Relaxed structures: amorphous SiO2/HfO2 with an oxide layer of 50% Ba and 50% Eu

Each slab has the added oxide between SiO2 below and HfO2 above. Learned potentials melted, quenched and relaxed it. DFT then relaxed only its middle, for up to 12 steps.

A slab (Ba4Eu4Hf24O106Si24), relaxed in r2SCAN:
162
Lattice="10.5 0 0 0 10.5 0 0 0 30" pbc="T T F"
O 7.371 4.934 5.501
O 4.651 5.591 5.473
O 1.428 1.684 5.748
O 9.384 2.866 5.743
O 2.756 3.813 5.709
O 6.246 7.569 5.688
O 9.777 0.232 6.013
Si 6.162 5.963 5.99
O 4.251 1.66 6.175
Si 10.389 1.69 6.316
Si 8.045 3.649 6.329
Si 3.29 5.213 6.292
O 2.093 6.323 6.304
O 6.211 10.37 6.314
Si 2.782 2.344 6.397
O 6.855 2.518 6.353
O 8.3 8.687 6.461
Si 6.706 8.83 6.634
O 0.492 8.458 6.651
Si 5.757 1.38 6.788
Si 9.676 9.382 6.896
Si 1.117 7.121 7.343
O 6.214 5.723 7.595
O 8.59 4.231 7.769
O 3.717 4.89 7.822
O 10.267 6.33 7.828
O 10.495 1.789 7.948
O 2.528 2.356 8.016
O 6.161 8.542 8.13
O 5.701 1.542 8.401
O 9.468 9.701 8.467
O 0.676 4.146 8.633
Si 9.78 4.975 8.595
Si 5.046 5.304 8.627
O 2.06 7.514 8.614
Si 1.121 2.605 8.79
O 5.557 4.025 9.45
O 4.784 6.65 9.443
Si 5.871 7.864 9.574
Si 5.513 2.427 9.764
Si 9.74 9.793 10.033
O 9.216 5.204 10.081
Si 1.62 7.681 10.171
O 7.186 7.248 10.318
O 0.455 8.767 10.333
O 1.394 2.361 10.37
O 10.055 0.763 10.514
O 1.039 6.241 10.668
O 5.183 8.785 10.714
O 4.217 2.207 10.784
O 8.427 9.422 10.886
O 6.555 2.143 11.025
O 2.785 8.023 11.197
Si 10.093 5.827 11.307
Si 0.708 1.349 11.494
Si 7.963 8.039 11.536
O 9.261 7.11 11.847
Si 4.302 7.93 11.832
Si 5.257 2.115 12.113
O 1.605 0.227 12.162
O 4.735 6.452 12.223
Ba 2.75 4.763 12.535
O 10.296 4.876 12.529
O 10.478 2.234 12.617
O 5.087 0.765 12.941
O 7.176 8.167 12.915
Ba 7.06 5.203 12.999
O 5.202 3.373 13.107
O 4.089 8.852 13.152
Eu 1.692 9.136 13.705
O 1.667 6.969 13.811
Si 4.644 10.129 14.021
Si 10.271 2.72 14.149
O 8.822 3.373 14.45
O 9.826 9.249 14.475
O 1.039 3.628 14.64
Eu 0.05 5.777 14.626
O 3.297 10.47 14.842
O 8.468 6.728 14.911
Hf 7.688 8.709 14.875
O 5.959 9.802 14.859
O 10.415 1.329 15.079
Si 9.842 10.401 15.658
Ba 6.995 2.339 15.948
O 8.251 10.492 15.969
Ba 2.199 1.621 16.522
O 7.137 8.026 16.634
O 10.185 5.627 16.779
O 0.365 10.001 16.818
O 7.219 4.732 16.996
Hf 8.386 6.427 17.017
O 9.12 8.034 18.39
Eu 7.015 9.446 18.5
O 5.081 0.472 18.614
O 2.04 3.153 18.562
O 8.932 0.308 18.739
O 5.154 3.193 18.652
Eu 0.214 4.579 18.736
O 5.035 8.375 18.741
O 1.875 0.463 18.8
O 5.132 5.717 18.833
O 2.058 5.762 18.82
O 1.876 8.461 18.78
O 8.586 5.563 18.923
Hf 0.128 9.568 18.936
Hf 6.758 4.527 18.996
Hf 3.549 4.396 19.27
Hf 3.532 9.57 19.253
O 7.359 2.777 19.759
O 10.393 2.749 20.025
Hf 5.301 1.689 20.178
Hf 8.812 1.49 20.327
Hf 1.75 1.821 20.266
Hf 8.861 7.039 20.321
Hf 1.802 7.074 20.334
Hf 5.271 7.094 20.325
O 7.118 8.068 20.266
O 0.019 8.216 20.494
O 3.533 2.895 20.61
O 0.12 0.33 20.738
O 6.966 0.452 20.739
O 0.086 5.7 20.719
O 3.518 8.198 20.731
O 3.6 0.41 20.774
O 6.892 5.566 20.78
O 3.548 5.665 20.844
O 1.787 1.555 22.418
O 5.282 1.553 22.412
O 8.79 1.556 22.41
O 1.787 6.803 22.414
O 5.285 6.804 22.414
O 8.788 6.807 22.412
O 1.785 4.281 22.608
O 5.282 4.282 22.603
O 8.784 4.284 22.605
O 1.788 9.53 22.606
O 5.284 9.532 22.61
O 8.787 9.536 22.606
Hf 7.035 0.15 22.897
Hf 0.038 0.152 22.899
Hf 3.535 0.151 22.903
Hf 0.034 5.401 22.897
Hf 3.534 5.402 22.899
Hf 7.034 5.401 22.897
Hf 1.785 2.817 23.999
Hf 5.283 2.816 23.993
Hf 8.785 2.815 23.992
Hf 1.785 8.066 23.997
Hf 5.285 8.065 23.998
Hf 8.786 8.068 23.994
O 0.035 1.527 24.369
O 3.536 1.528 24.372
O 7.036 1.526 24.363
O 0.033 3.967 24.423
O 3.535 3.969 24.425
O 7.032 3.966 24.419
O 0.036 6.778 24.366
O 3.535 6.776 24.369
O 7.037 6.777 24.366
O 0.036 9.219 24.424
O 3.534 9.218 24.43
O 7.035 9.217 24.423

A slab (Ba4Eu4Hf24O106Si24), relaxed in r2SCAN:
162
Lattice="10.5 0 0 0 10.5 0 0 0 30" pbc="T T F"
O 0.847 8.879 5.41
O 0.932 1.259 5.625
O 0.265 6.257 5.737
O 2.784 7.264 5.752
Si 1.23 7.497 6.18
O 1.045 3.868 6.33
Si 0.783 10.255 6.261
O 8.918 4.305 6.399
O 5.348 8.243 6.362
O 4.71 5.647 6.49
Si 10.377 4.962 6.643
Si 4.135 7.156 6.609
Si 1.398 2.364 6.754
O 9.794 10.191 6.857
O 8.168 1.87 6.98
O 4.761 0.127 7.146
O 2.973 2.084 7.056
O 6.418 3.913 7.177
O 2.071 10.156 7.279
Si 7.937 3.423 7.354
Si 5.804 9.42 7.43
O 7.31 9.97 7.362
Si 8.584 0.428 7.604
Si 3.33 0.616 7.685
Si 5.347 4.935 7.805
O 1.03 7.616 7.809
O 0.608 2.029 8.135
O 10.328 5.417 8.206
O 3.703 7.353 8.168
O 4.253 4.157 8.715
O 5.888 6.121 8.827
O 8.192 3.64 8.927
O 5.713 8.797 8.934
Si 0.256 6.779 8.974
O 9.165 0.664 9.126
Si 4.938 7.411 9.224
O 3.46 0.611 9.293
Si 10.468 1.506 9.526
O 9.44 7.638 9.544
O 1.242 6.614 10.239
Si 3.994 3.805 10.312
O 1.082 0.716 10.392
Si 8.747 3.699 10.426
O 2.751 2.752 10.493
Si 2.649 1.13 10.557
O 9.973 2.63 10.562
O 4.625 7.399 10.777
O 9.485 5.056 10.895
Si 9.086 8.248 11.045
O 5.268 3.207 11.093
O 3.453 5.09 11.156
O 8.041 9.45 11.195
O 7.598 3.553 11.48
O 0.108 8.546 11.633
Si 1.1 7.257 11.736
O 3.112 0.496 11.948
Si 3.874 6.497 11.873
O 7.284 1.245 12.026
O 8.438 7.086 12.021
Si 6.408 2.615 12.218
Si 9.297 5.752 12.344
O 2.585 7.415 12.3
O 5.528 9.879 12.305
Si 7.172 10.174 12.414
O 0.33 6.214 12.747
Si 4.381 0.351 12.999
O 5.03 1.847 13.107
O 4.724 6.132 13.163
Ba 0.591 1.823 13.269
O 8.822 4.946 13.628
O 6.62 3.475 13.682
O 7.612 9.743 13.881
Eu 4.348 4.058 14.039
O 3.887 10.204 14.373
O 2.531 3.029 14.519
Si 8.02 3.77 14.547
O 0.488 10.26 14.47
O 8.994 2.513 14.638
Ba 5.642 8.103 14.592
O 2.674 7.117 15.516
Eu 2.004 9.44 15.646
Ba 0.119 5.928 15.668
O 7.64 4.521 15.902
Ba 9.051 0.141 16.051
O 4.475 4.531 16.186
Eu 2.886 2.655 16.721
O 0.37 8.174 16.715
O 5.043 7.626 16.92
O 1.615 0.726 17.038
Hf 3.497 6.186 16.993
O 1.841 4.674 17.154
Eu 6.468 4.357 17.839
O 7.382 2.253 18.278
O 7.415 6.483 18.286
O 4.654 2.396 18.391
O 7.214 9.635 18.42
O 10.145 6.017 18.547
O 10.082 2.617 18.605
O 4.848 5.859 18.633
Hf 0.571 7.944 18.643
O 4.734 9.805 18.592
O 9.922 9.79 18.596
O 2.366 6.791 18.728
Hf 6.008 7.902 18.703
O 2.008 2.623 18.765
Hf 6.099 0.863 18.939
Hf 0.913 0.814 18.992
Hf 0.773 4.282 18.97
O 1.897 9.368 19.15
O 7.617 4.366 19.866
Hf 8.632 2.604 20.03
Hf 8.579 6.15 19.985
Hf 3.522 2.674 20.137
Hf 8.588 9.611 20.115
Hf 3.637 5.958 20.184
Hf 3.545 9.772 20.155
O 2.278 4.481 20.276
O 7.436 7.894 20.342
O 7.495 0.848 20.399
O 2.372 0.928 20.413
O 4.581 7.879 20.458
O 10.018 7.878 20.474
O 4.848 0.944 20.6
O 10.036 0.879 20.597
O 10.021 4.357 20.599
O 4.758 4.287 20.655
O 3.608 2.626 22.23
O 8.855 2.624 22.227
O 3.603 6.118 22.232
O 8.852 6.118 22.234
O 3.606 9.617 22.234
O 8.854 9.615 22.232
O 0.88 2.621 22.427
O 6.132 2.619 22.422
O 0.878 6.12 22.436
O 6.129 6.118 22.43
O 0.88 9.617 22.43
O 6.13 9.618 22.427
Hf 5.018 0.869 22.716
Hf 10.268 0.869 22.714
Hf 5.015 4.369 22.715
Hf 10.265 4.369 22.719
Hf 5.015 7.867 22.716
Hf 10.265 7.869 22.722
Hf 2.353 2.62 23.814
Hf 7.602 2.62 23.811
Hf 2.352 6.118 23.819
Hf 7.6 6.117 23.817
Hf 2.351 9.617 23.817
Hf 7.601 9.617 23.815
O 1.205 0.87 24.24
O 3.646 0.871 24.186
O 6.455 0.871 24.24
O 8.894 0.872 24.181
O 1.203 4.367 24.246
O 3.643 4.369 24.189
O 6.453 4.368 24.24
O 8.894 4.368 24.191
O 1.203 7.871 24.25
O 3.643 7.868 24.187
O 6.452 7.869 24.243
O 8.893 7.869 24.192
